Relaxed crystal structures

Ge3SiO8 (C2/m), relaxed in r2SCAN:
{"group": "C2/m", "cell": {"a": 8.692, "b": 5.644, "c": 4.359, "beta": 90.19}, "sites": [["Si", "2a", 0, 0, 0], ["Ge", "2b", 0, 0.5, 0], ["Ge", "4f", 0.25, 0.25, 0.5], ["O", "4i", 0.1516, 0, 0.2928], ["O", "4i", 0.6491, 0, 0.313], ["O", "8j", 0.4049, 0.2618, 0.1894]]}

Hf3ZrO8 (P1), relaxed in r2SCAN:
{"group": "P1", "cell": {"a": 5.124, "b": 5.192, "c": 5.305, "alpha": 89.95, "beta": 99.45, "gamma": 90.08}, "sites": [["Zr", "1a", 0.2755, 0.041, 0.208], ["Hf", "1a", 0.7231, 0.5405, 0.2906], ["Hf", "1a", 0.7239, 0.9565, 0.7902], ["Hf", "1a", 0.2762, 0.4573, 0.7073], ["O", "1a", 0.0695, 0.3348, 0.3429], ["O", "1a", 0.9279, 0.8324, 0.1532], ["O", "1a", 0.9315, 0.6673, 0.6536], ["O", "1a", 0.0687, 0.1665, 0.8413], ["O", "1a", 0.45, 0.755, 0.4782], ["O", "1a", 0.5528, 0.2568, 0.0198], ["O", "1a", 0.5523, 0.2421, 0.5215], ["O", "1a", 0.4487, 0.7396, 0.9763]]}

TiGe3O8 (C2/m), relaxed in r2SCAN:
{"group": "C2/m", "cell": {"a": 8.906, "b": 5.801, "c": 4.457, "beta": 89.76}, "sites": [["Ti", "2a", 0, 0, 0], ["Ge", "2b", 0, 0.5, 0], ["Ge", "4f", 0.25, 0.25, 0.5], ["O", "4i", 0.154, 0, 0.3168], ["O", "4i", 0.6533, 0, 0.2993], ["O", "8j", 0.4013, 0.2442, 0.1971]]}

PtGe3O8 (C2/m), relaxed in r2SCAN:
{"group": "C2/m", "cell": {"a": 8.851, "b": 5.895, "c": 4.469, "beta": 89.65}, "sites": [["Pt", "2a", 0, 0, 0], ["Ge", "2b", 0, 0.5, 0], ["Ge", "4f", 0.25, 0.25, 0.5], ["O", "4i", 0.1515, 0, 0.3252], ["O", "4i", 0.6563, 0, 0.3051], ["O", "8j", 0.4002, 0.236, 0.1946]]}

PtGe3O8 (P2), relaxed in r2SCAN:
{"group": "P2", "cell": {"a": 4.331, "b": 5.399, "c": 4.901, "beta": 89.7}, "sites": [["Pt", "1a", 0, 0.16, 0], ["Ge", "1b", 0, 0.8513, 0.5], ["Ge", "1c", 0.5, 0.6622, 0], ["Ge", "1d", 0.5, 0.3606, 0.5], ["O", "2e", 0.2759, 0.4094, 0.181], ["O", "2e", 0.2379, 0.1223, 0.6533], ["O", "2e", 0.7341, 0.6277, 0.3266], ["O", "2e", 0.7605, 0.8929, 0.8238]]}

Pt3GeO8 (C2/m), relaxed in r2SCAN:
{"group": "C2/m", "cell": {"a": 8.877, "b": 6.17, "c": 4.561, "beta": 89.93}, "sites": [["Ge", "2a", 0, 0, 0], ["Pt", "2b", 0, 0.5, 0], ["Pt", "4f", 0.25, 0.25, 0.5], ["O", "4i", 0.1384, 0, 0.3214], ["O", "4i", 0.6304, 0, 0.3532], ["O", "8j", 0.3924, 0.2627, 0.1608]]}

PtGe3O8 (P-421m), relaxed in r2SCAN:
{"group": "P-42_1m", "cell": {"a": 4.447, "c": 11.786}, "sites": [["Pt", "2c", 0, 0.5, 0.189], ["Ge", "2c", 0, 0.5, 0.441], ["Ge", "2c", 0, 0.5, 0.684], ["Ge", "2c", 0, 0.5, 0.9363], ["O", "4e", 0.3154, 0.8154, 0.1896], ["O", "4e", 0.3066, 0.8066, 0.4382], ["O", "4e", 0.3032, 0.8032, 0.6787], ["O", "4e", 0.3031, 0.8031, 0.9433]]}

PtGe3O8 (P-421m), relaxed in PBEsol:
{"group": "P-42_1m", "cell": {"a": 4.453, "c": 11.837}, "sites": [["Pt", "2c", 0, 0.5, 0.1889], ["Ge", "2c", 0, 0.5, 0.4409], ["Ge", "2c", 0, 0.5, 0.6843], ["Ge", "2c", 0, 0.5, 0.9362], ["O", "4e", 0.3144, 0.8144, 0.1894], ["O", "4e", 0.3069, 0.8069, 0.4381], ["O", "4e", 0.304, 0.804, 0.6796], ["O", "4e", 0.3043, 0.8043, 0.9425]]}

PtGe3O8 (C2/m), relaxed in PBEsol:
{"group": "C2/m", "cell": {"a": 8.862, "b": 5.917, "c": 4.48, "beta": 89.72}, "sites": [["Pt", "2a", 0, 0, 0], ["Ge", "2b", 0, 0.5, 0], ["Ge", "4f", 0.25, 0.25, 0.5], ["O", "4i", 0.1509, 0, 0.3241], ["O", "4i", 0.6557, 0, 0.3077], ["O", "8j", 0.4, 0.2376, 0.1923]]}

PtGe3O8 (Pnn2), relaxed in r2SCAN:
{"group": "Pnn2", "cell": {"a": 9.806, "b": 4.333, "c": 5.399}, "sites": [["Pt", "2a", 0, 0, 0.16], ["Ge", "2b", 0, 0.5, 0.6618], ["Ge", "4c", 0.2506, 0.0017, 0.8555], ["O", "4c", 0.0902, 0.2781, 0.4066], ["O", "4c", 0.589, 0.2577, 0.3956], ["O", "4c", 0.827, 0.2338, 0.1228], ["O", "4c", 0.3369, 0.2371, 0.1272]]}

SnGe3O8 (P-421m), relaxed in r2SCAN:
{"group": "P-42_1m", "cell": {"a": 4.504, "c": 11.806}, "sites": [["Sn", "2c", 0, 0.5, 0.1891], ["Ge", "2c", 0, 0.5, 0.4417], ["Ge", "2c", 0, 0.5, 0.6822], ["Ge", "2c", 0, 0.5, 0.9364], ["O", "4e", 0.3181, 0.8181, 0.1905], ["O", "4e", 0.3064, 0.8064, 0.4386], ["O", "4e", 0.3004, 0.8004, 0.6766], ["O", "4e", 0.2985, 0.7985, 0.9447]]}

PtGe3O8 (C2/c), relaxed in r2SCAN:
{"group": "C2/c", "cell": {"a": 8.646, "b": 10.811, "c": 4.9, "beta": 89.74}, "sites": [["Pt", "4e", 0, 0.3235, 0.25], ["Ge", "4e", 0, 0.8298, 0.25], ["Ge", "8f", 0.2506, 0.075, 0.2437], ["O", "8f", 0.1367, 0.449, 0.4367], ["O", "8f", 0.1203, 0.3039, 0.9035], ["O", "8f", 0.1183, 0.1887, 0.4259], ["O", "8f", 0.1339, 0.942, 0.4173]]}
